Relaxed structures: In0.3125Al0.6875N/GaN on Al0.125Ga0.875N(10−10)

Each layer is strained to the substrate's lattice, and an alloy is one quasirandom cell.

Bulk GaN, strained in its (10-10) plane (GaN), relaxed in r2SCAN+rVV10:
{"group": "Cmc2_1", "cell": {"a": 3.172, "b": 5.525, "c": 5.155}, "sites": [["Ga", "4a", 0, 0.3336, 0.2487], ["N", "4a", 0, 0.3339, 0.6263]]}

A superlattice of the two layers (22 Al, 32 Ga, 10 In and 64 N atoms), relaxed in r2SCAN:
128
Lattice="10.31 0 0 0 6.344 0 0 0 22.3934" pbc="T T T"
N 0.562 1.733 0.85
N 5.714 1.764 0.935
N 0.594 4.613 0.852
N 5.94 4.626 0.916
In 3.839 4.709 0.94
Al 3.839 1.63 1.021
Al 9.009 1.619 0.981
Al 9.007 4.717 0.979
In 1.244 0.014 1.837
Al 1.213 3.157 1.845
In 6.454 0.044 1.909
N 8.585 0 1.906
Al 6.471 3.17 1.92
N 8.353 3.157 1.918
N 3.397 0.116 2.032
N 3.115 3.053 2.045
N 0.458 3.189 3.542
N 0.449 6.321 3.743
Al 3.972 0.006 3.82
Al 3.948 3.164 3.768
N 5.87 3.177 3.769
Al 8.911 3.177 3.758
Al 8.934 6.331 3.8
N 5.846 0.013 3.937
N 3.374 1.595 4.6
In 1.248 1.614 4.683
Al 6.49 1.592 4.731
N 8.392 1.594 4.729
In 1.315 4.725 4.699
N 8.34 4.744 4.746
N 3.457 4.746 4.753
Al 6.427 4.768 4.752
N 6.001 1.476 6.528
N 5.782 4.904 6.537
In 3.892 1.542 6.634
Al 8.977 1.549 6.601
Al 3.906 4.789 6.634
Al 8.984 4.775 6.588
N 0.534 4.876 6.631
N 0.562 1.454 6.661
N 8.587 3.171 7.548
Al 6.488 6.337 7.529
N 8.36 6.321 7.534
In 1.246 3.186 7.629
In 6.465 3.213 7.598
Al 1.213 6.314 7.564
N 3.417 3.311 7.688
N 3.135 6.193 7.668
N 0.478 6.332 9.263
Al 8.933 3.166 9.44
Al 3.947 6.31 9.402
N 5.859 6.338 9.369
Al 8.922 6.333 9.368
N 0.448 3.167 9.541
Al 3.972 3.19 9.487
N 5.838 3.171 9.624
N 3.433 1.564 10.297
N 8.335 1.561 10.314
N 8.336 4.769 10.321
In 1.303 1.527 10.43
Al 6.434 1.553 10.374
In 1.303 4.803 10.443
N 3.43 4.768 10.357
Al 6.438 4.784 10.385
Ga 3.909 1.575 12.211
N 5.852 1.565 12.184
Ga 8.967 1.577 12.211
Ga 3.913 4.763 12.238
N 5.856 4.775 12.192
Ga 8.965 4.759 12.217
N 0.595 1.569 12.41
N 0.591 4.768 12.418
N 3.237 3.166 13.137
Ga 6.437 3.169 13.138
N 3.233 0.001 13.152
Ga 6.442 0 13.171
Ga 1.271 3.168 13.247
N 8.372 3.167 13.16
N 8.373 6.342 13.174
Ga 1.272 6.342 13.28
N 5.801 0 15.003
Ga 3.857 3.171 14.999
N 5.804 3.172 14.986
Ga 9.009 3.171 15.013
Ga 3.858 6.343 15.008
Ga 9.01 6.342 15.021
N 0.647 3.172 15.074
N 0.644 6.342 15.093
N 3.226 1.587 15.927
Ga 6.435 1.587 15.931
N 3.229 4.756 15.94
Ga 6.432 4.758 15.935
Ga 1.277 1.586 15.979
N 8.378 1.586 15.95
Ga 1.278 4.756 15.984
N 8.378 4.756 15.955
N 0.638 1.581 17.798
Ga 3.861 1.586 17.764
N 5.805 1.583 17.772
Ga 9.003 1.584 17.801
N 0.644 4.765 17.809
Ga 3.856 4.762 17.79
N 5.803 4.767 17.779
Ga 9.005 4.761 17.809
Ga 1.274 0.007 18.729
N 3.227 0.019 18.71
Ga 6.429 0.006 18.728
Ga 1.275 3.168 18.696
N 3.224 3.158 18.694
Ga 6.43 3.173 18.696
N 8.372 3.17 18.736
N 8.375 0.003 18.752
N 0.626 3.155 20.5
Ga 3.849 3.154 20.535
N 5.797 3.183 20.526
N 0.634 0.022 20.561
Ga 3.85 0.031 20.558
N 5.804 0.012 20.588
Ga 8.997 0.016 20.608
Ga 8.998 3.161 20.587
N 3.157 4.76 21.346
Ga 1.221 4.735 21.424
Ga 1.273 1.617 21.467
Ga 6.411 1.628 21.51
Ga 6.474 4.743 21.469
N 3.236 1.597 21.588
N 8.363 1.593 21.582
N 8.417 4.756 21.556
